Relaxed structures from a DFT study of one Li atom on free-standing monolayer h-BN with a single B vacancy, at 2% biaxial tension

They can include metastable forms and reference structures, such as a clean host or a free molecule. Learned potentials proposed many of the starting structures, and made any amorphous part.

A slab (B35LiN36), relaxed in r2SCAN+rVV10:
72
Lattice="15.2964 0 0 -7.6482 13.247 0 0 0 14" pbc="T T F"
B 5.112 0.002 6.331
B 7.647 0.002 6.319
B 10.182 0.002 6.331
N 5.104 1.474 6.325
N 7.647 1.473 6.319
N 10.19 1.474 6.326
B 3.828 2.211 6.328
B 6.375 2.21 6.319
B 8.919 2.21 6.32
B 11.466 2.211 6.329
N -1.286 3.706 6.35
N 1.283 3.706 6.349
N 3.828 3.684 6.325
N 6.374 3.681 6.318
N 8.92 3.681 6.318
N 11.466 3.684 6.326
B -0.001 4.429 6.343
B 2.557 4.427 6.33
B 5.1 4.417 6.319
B 7.647 4.416 6.317
B 10.193 4.417 6.32
B 12.737 4.427 6.331
N -2.553 5.895 6.322
N -0.001 5.896 6.324
N 2.55 5.895 6.321
N 5.098 5.887 6.319
N 7.647 5.886 6.318
N 10.195 5.887 6.32
B -1.277 6.628 6.321
B 1.274 6.628 6.321
B 3.824 6.623 6.319
B 6.373 6.621 6.32
B 8.921 6.621 6.32
B 11.47 6.623 6.319
N -3.82 8.09 6.322
N -1.275 8.096 6.32
N 1.272 8.097 6.32
N 3.818 8.09 6.321
N 6.371 8.089 6.326
N 8.923 8.089 6.326
B -2.548 8.829 6.321
B -0.001 8.832 6.319
B 2.545 8.829 6.321
B 5.092 8.818 6.331
B 7.647 8.825 6.329
B 10.202 8.818 6.331
N -2.543 10.299 6.324
N -0.001 10.302 6.32
N 2.54 10.299 6.324
B -3.814 11.033 6.343
B -1.272 11.038 6.321
B 1.27 11.038 6.321
B 3.812 11.033 6.343
N -1.269 12.51 6.321
N 1.266 12.51 6.321
B 2.573 0.001 6.395
B 12.721 0.001 6.395
N 2.558 1.478 6.354
N 12.735 1.478 6.355
B 1.286 2.229 6.394
B 14.007 2.229 6.395
N -5.082 10.282 6.35
N 5.08 10.282 6.35
N 7.647 10.292 6.355
B 6.36 11.018 6.395
B 8.933 11.017 6.395
N -3.798 12.507 6.35
N 3.795 12.507 6.35
N -0.001 1.623 6.574
N -6.243 12.435 6.576
N 6.241 12.436 6.575
Li -0.001 0.001 7.683
